Relaxed point defects in AlSiS (R-3m)

Each is one defect in a periodic cell, named by the atoms that it adds and removes. Nearby atoms may have rearranged, and its site needn't be the most stable one. Unless it was free, the lattice is the bulk crystal's, which may come from another functional.

One S vacancy (Al16S15Si16, charge -2), loosely relaxed in r2SCAN+rVV10:
47
Lattice="1.8492 -9.6088 0 -9.2461 -3.2029 0 0 -4.2706 -10.8535" pbc="T T T"
S -3.859 -8.518 -9.252
S -1.95 -5.193 -9.26
S -7.411 -14.925 -9.205
S -3.732 -14.925 -9.2
S -5.582 -11.744 -9.196
S -1.857 -11.511 -9.165
S -7.6 -8.653 -9.167
Al -7.631 -12.691 -8.278
Al -3.696 -12.733 -8.308
Al -0.061 -12.696 -8.311
Al -5.667 -9.611 -8.315
Al -1.654 -9.091 -8.322
Al -0.362 -6.796 -8.32
Al -7.46 -6.448 -8.312
Al -3.668 -6.418 -8.324
Si -3.661 -12.829 -5.867
Si -5.535 -9.631 -5.868
Si -1.786 -9.572 -5.891
Si 0.005 -6.476 -5.89
Si -7.361 -6.427 -5.871
Si -3.651 -6.43 -5.871
Si -1.826 -3.196 -5.864
Si -7.333 -12.846 -5.823
Si -3.641 -10.674 -5.053
Si 0.027 -4.318 -5.059
Si -5.487 -13.914 -4.972
Si -7.376 -10.705 -4.984
Si 0.035 -10.675 -4.98
Si -5.509 -7.493 -5.008
Si -3.662 -4.294 -5.004
Si -1.824 -7.484 -4.923
Al -7.361 -10.711 -2.577
Al -3.665 -10.692 -2.617
Al 0.036 -10.699 -2.574
Al -5.515 -7.506 -2.576
Al -7.327 -4.32 -2.559
Al -3.659 -4.294 -2.57
Al 0.03 -4.303 -2.629
Al -1.813 -7.494 -2.515
S -5.498 -11.783 -1.618
S -7.376 -8.564 -1.616
S -3.673 -8.58 -1.586
S 0.047 -8.573 -1.58
S -5.483 -5.389 -1.571
S -1.796 -5.341 -1.579
S -3.678 -2.156 -1.618
S 0.048 -2.179 -1.626

One S vacancy (Al16S15Si16, charge -1, atomic moments summing to 0.3 μB), relaxed in r2SCAN+rVV10:
47
Lattice="1.8492 -9.6088 0 -9.2461 -3.2029 0 0 -4.2706 -10.8535" pbc="T T T"
S -7.405 -14.908 -9.215
S -3.722 -14.915 -9.218
S -5.52 -11.716 -9.233
S -1.804 -11.56 -9.187
S -7.537 -8.648 -9.187
S -3.787 -8.491 -9.234
S -1.883 -5.307 -9.214
Al -0.016 -12.766 -8.304
Al -7.458 -12.701 -8.284
Al -3.659 -12.736 -8.3
Al -5.611 -9.592 -8.298
Al -1.701 -9.235 -8.313
Al -0.187 -6.832 -8.32
Al -7.441 -6.443 -8.308
Al -3.708 -6.38 -8.293
Si -3.671 -12.813 -5.865
Si -5.549 -9.623 -5.859
Si -1.834 -9.575 -5.874
Si -0.011 -6.473 -5.884
Si -7.381 -6.431 -5.874
Si -1.837 -3.2 -5.868
Si -7.374 -12.816 -5.832
Si -3.678 -6.418 -5.848
Si 0.009 -4.318 -5.059
Si -5.515 -13.903 -5.017
Si -7.393 -10.683 -4.974
Si -3.675 -10.673 -5.024
Si 0.004 -10.673 -5.004
Si -5.532 -7.489 -4.999
Si -3.676 -4.28 -5
Si -1.845 -7.479 -4.928
Al -7.388 -10.694 -2.556
Al -3.679 -10.695 -2.592
Al 0.011 -10.69 -2.585
Al -5.534 -7.495 -2.568
Al -7.365 -4.295 -2.592
Al -3.683 -4.283 -2.57
Al 0.016 -4.306 -2.626
Al -1.841 -7.482 -2.516
S 0.024 -2.171 -1.658
S -5.526 -11.774 -1.62
S -7.391 -8.551 -1.6
S -3.694 -8.575 -1.587
S 0.018 -8.57 -1.586
S -5.525 -5.363 -1.603
S -1.82 -5.329 -1.587
S -3.683 -2.15 -1.611

One S vacancy (Al32S31Si32), relaxed in r2SCAN+rVV10:
95
Lattice="7.3969 -4.2706 -10.8535 0 8.5412 -10.8535 7.3969 4.2706 10.8535" pbc="T T T"
Si 7.401 2.135 -16.709
Si 5.549 5.338 -16.715
Si 9.251 5.336 -16.713
Si 7.4 4.272 -15.856
Al 7.403 -2.133 -13.446
Al 5.557 1.066 -13.421
Al 9.248 1.068 -13.418
Al 3.705 4.269 -13.421
Al 7.401 4.267 -13.435
Al 11.1 4.265 -13.419
Al 1.86 7.467 -13.446
Al 5.554 7.469 -13.423
Al 9.251 7.469 -13.422
Al 12.941 7.468 -13.447
S 7.404 -0.008 -12.466
S 5.56 3.203 -12.455
S 9.244 3.206 -12.452
S 3.704 6.404 -12.468
S 7.404 6.393 -12.457
S 11.102 6.401 -12.468
S 7.4 -2.13 -9.239
S 5.583 1.121 -9.229
S 9.218 1.128 -9.216
S 3.761 4.268 -9.22
S 11.034 4.268 -9.217
S 5.583 7.42 -9.217
S 9.22 7.417 -9.228
S 1.86 7.468 -9.234
S 12.941 7.468 -9.236
Al 7.403 0.012 -8.282
Al 5.706 3.286 -8.281
Al 9.073 3.309 -8.288
Al 7.408 6.219 -8.282
Al 3.717 6.396 -8.276
Al 11.088 6.396 -8.279
Si 3.71 -0.003 -5.869
Si 7.4 0 -5.854
Si 11.09 -0.002 -5.867
Si 1.854 3.209 -5.867
Si 9.215 3.221 -5.851
Si 12.944 3.209 -5.868
Si 11.098 6.405 -5.85
Si 5.545 9.601 -5.866
Si 9.253 9.6 -5.867
Si 5.577 3.215 -5.845
Si 3.703 6.403 -5.847
Si 7.401 6.373 -5.845
Si 5.554 -1.071 -4.995
Si 9.248 -1.072 -4.995
Si 3.711 2.139 -5.029
Si 7.4 2.125 -4.965
Si 11.083 2.144 -5.037
Si 1.853 5.337 -4.99
Si 5.547 5.338 -4.962
Si 9.257 5.341 -4.963
Si 12.95 5.338 -4.993
Si 3.701 8.538 -4.991
Si 7.4 8.527 -5.027
Si 11.101 8.54 -4.993
Al 3.71 2.137 -2.591
Al 11.088 2.138 -2.597
Al 7.403 8.528 -2.589
Al 7.401 2.126 -2.546
Al 5.547 5.338 -2.544
Al 9.258 5.339 -2.544
S 1.857 1.064 -1.64
S 5.544 1.061 -1.605
S 9.261 1.062 -1.605
S 12.945 1.068 -1.647
S 3.696 4.26 -1.604
S 7.404 4.267 -1.596
S 11.111 4.259 -1.607
S 5.558 7.479 -1.6
S 9.251 7.479 -1.601
S 7.4 10.672 -1.643
S 3.701 2.134 1.612
S 7.399 2.126 1.612
S 11.096 2.133 1.602
S 5.536 5.344 1.615
S 9.255 5.341 1.612
S 7.4 8.544 1.612
Al 5.558 1.04 2.562
Al 9.242 1.041 2.561
Al 1.856 1.068 2.569
Al 12.945 1.068 2.566
Al 3.679 4.287 2.561
Al 7.397 4.271 2.562
Al 11.117 4.286 2.559
Al 5.525 7.483 2.561
Al 9.273 7.479 2.56
Al 7.401 10.674 2.572
Si 7.401 4.269 4.984
Si 5.549 3.2 5.835
Si 9.253 3.199 5.837
Si 7.4 6.406 5.837

One S vacancy (Al16S15Si16), relaxed in HSE06:
47
Lattice="1.8492 -9.6088 0 -9.2461 -3.2029 0 0 -4.2706 -10.8535" pbc="T T T"
S -7.431 -14.89 -9.221
S -3.689 -14.941 -9.235
S -5.6 -11.725 -9.226
S -1.817 -11.688 -9.228
S -7.423 -8.584 -9.221
S -3.642 -8.537 -9.21
S -1.809 -5.386 -9.206
Al -3.709 -12.785 -8.304
Al 0.008 -12.82 -8.292
Al -7.551 -12.707 -8.279
Al -5.534 -9.6 -8.285
Al -1.703 -9.53 -8.271
Al 0.02 -6.576 -8.264
Al -7.417 -6.393 -8.304
Al -3.681 -6.408 -8.272
Si -3.693 -12.804 -5.879
Si -5.551 -9.605 -5.857
Si -7.396 -6.411 -5.88
Si -1.854 -3.202 -5.866
Si -7.416 -12.796 -5.846
Si -1.831 -9.591 -5.842
Si -3.697 -6.408 -5.844
Si 0.001 -6.439 -5.836
Si -5.545 -13.879 -5.045
Si -7.385 -10.674 -4.969
Si -3.69 -10.672 -5.026
Si 0.001 -10.685 -4.985
Si -5.551 -7.474 -5.001
Si -1.853 -7.472 -4.962
Si -3.7 -4.269 -5.007
Si 0.001 -4.282 -5.042
Al -3.692 -10.685 -2.591
Al -0.003 -10.693 -2.568
Al -5.558 -7.485 -2.574
Al -7.393 -4.278 -2.614
Al -3.699 -4.271 -2.58
Al 0.001 -4.29 -2.611
Al -7.394 -10.684 -2.549
Al -1.853 -7.48 -2.542
S 0.014 -2.157 -1.652
S -5.535 -11.767 -1.63
S -3.708 -8.559 -1.612
S 0.003 -8.561 -1.606
S -7.411 -8.544 -1.602
S -5.55 -5.346 -1.637
S -1.84 -5.332 -1.613
S -3.701 -2.144 -1.612

One S vacancy (Al16S15Si16, charge -1, atomic moments summing to 0.3 μB), relaxed in HSE06:
47
Lattice="1.8492 -9.6088 0 -9.2461 -3.2029 0 0 -4.2706 -10.8535" pbc="T T T"
S -7.386 -14.884 -9.197
S -3.734 -14.901 -9.182
S -5.524 -11.733 -9.227
S -1.782 -11.539 -9.157
S -7.539 -8.669 -9.155
S -3.793 -8.492 -9.218
S -1.891 -5.296 -9.197
Al 0.004 -12.755 -8.296
Al -7.465 -12.686 -8.269
Al -3.645 -12.714 -8.293
Al -5.609 -9.609 -8.289
Al -1.707 -9.213 -8.297
Al -0.208 -6.833 -8.308
Al -7.445 -6.459 -8.3
Al -3.713 -6.378 -8.287
Si -3.674 -12.815 -5.865
Si -5.551 -9.618 -5.857
Si -1.832 -9.582 -5.873
Si -0.005 -6.468 -5.889
Si -7.383 -6.427 -5.871
Si -1.843 -3.202 -5.866
Si -7.372 -12.818 -5.828
Si -3.678 -6.418 -5.848
Si 0.008 -4.315 -5.067
Si -5.514 -13.902 -5.014
Si -7.392 -10.684 -4.983
Si -3.677 -10.674 -5.034
Si 0.006 -10.676 -5.01
Si -5.533 -7.485 -5.003
Si -3.681 -4.282 -5.003
Si -1.839 -7.481 -4.947
Al -7.38 -10.704 -2.569
Al -3.683 -10.686 -2.606
Al 0.006 -10.69 -2.595
Al -5.543 -7.495 -2.579
Al -7.358 -4.31 -2.596
Al -3.675 -4.291 -2.579
Al 0.01 -4.308 -2.637
Al -1.843 -7.491 -2.536
S 0.019 -2.173 -1.673
S -5.517 -11.786 -1.637
S -7.399 -8.561 -1.619
S -3.7 -8.568 -1.602
S 0.02 -8.568 -1.603
S -5.512 -5.369 -1.607
S -1.817 -5.345 -1.597
S -3.69 -2.154 -1.634

One S vacancy (Al16S15Si16, charge -2), relaxed in HSE06:
47
Lattice="1.8492 -9.6088 0 -9.2461 -3.2029 0 0 -4.2706 -10.8535" pbc="T T T"
S -7.402 -14.911 -9.175
S -3.738 -14.918 -9.172
S -5.586 -11.752 -9.165
S -3.857 -8.51 -9.232
S -1.958 -5.19 -9.235
S -1.847 -11.498 -9.133
S -7.602 -8.659 -9.135
Al -7.658 -12.673 -8.268
Al -3.688 -12.723 -8.295
Al -0.054 -12.69 -8.3
Al -5.664 -9.612 -8.305
Al -1.646 -9.077 -8.303
Al -0.371 -6.794 -8.3
Al -7.462 -6.453 -8.297
Al -3.679 -6.411 -8.309
Si -3.662 -12.822 -5.861
Si -5.539 -9.631 -5.868
Si -1.779 -9.574 -5.891
Si 0.012 -6.48 -5.886
Si -7.366 -6.427 -5.865
Si -3.65 -6.431 -5.864
Si -1.826 -3.193 -5.862
Si -7.322 -12.854 -5.83
Si -3.64 -10.666 -5.062
Si 0.023 -4.322 -5.068
Si -5.482 -13.916 -4.973
Si -7.372 -10.716 -4.996
Si 0.043 -10.673 -4.991
Si -5.511 -7.494 -5.017
Si -3.662 -4.292 -5.014
Si -1.82 -7.487 -4.934
Al -7.366 -10.717 -2.593
Al -3.661 -10.697 -2.634
Al 0.034 -10.7 -2.59
Al -5.515 -7.504 -2.592
Al -7.319 -4.328 -2.569
Al -3.664 -4.303 -2.587
Al 0.03 -4.312 -2.643
Al -1.819 -7.495 -2.532
S 0.047 -2.186 -1.651
S -5.497 -11.785 -1.645
S -7.372 -8.569 -1.638
S -3.677 -8.585 -1.608
S 0.04 -8.574 -1.599
S -5.478 -5.395 -1.577
S -1.799 -5.343 -1.598
S -3.675 -2.166 -1.64
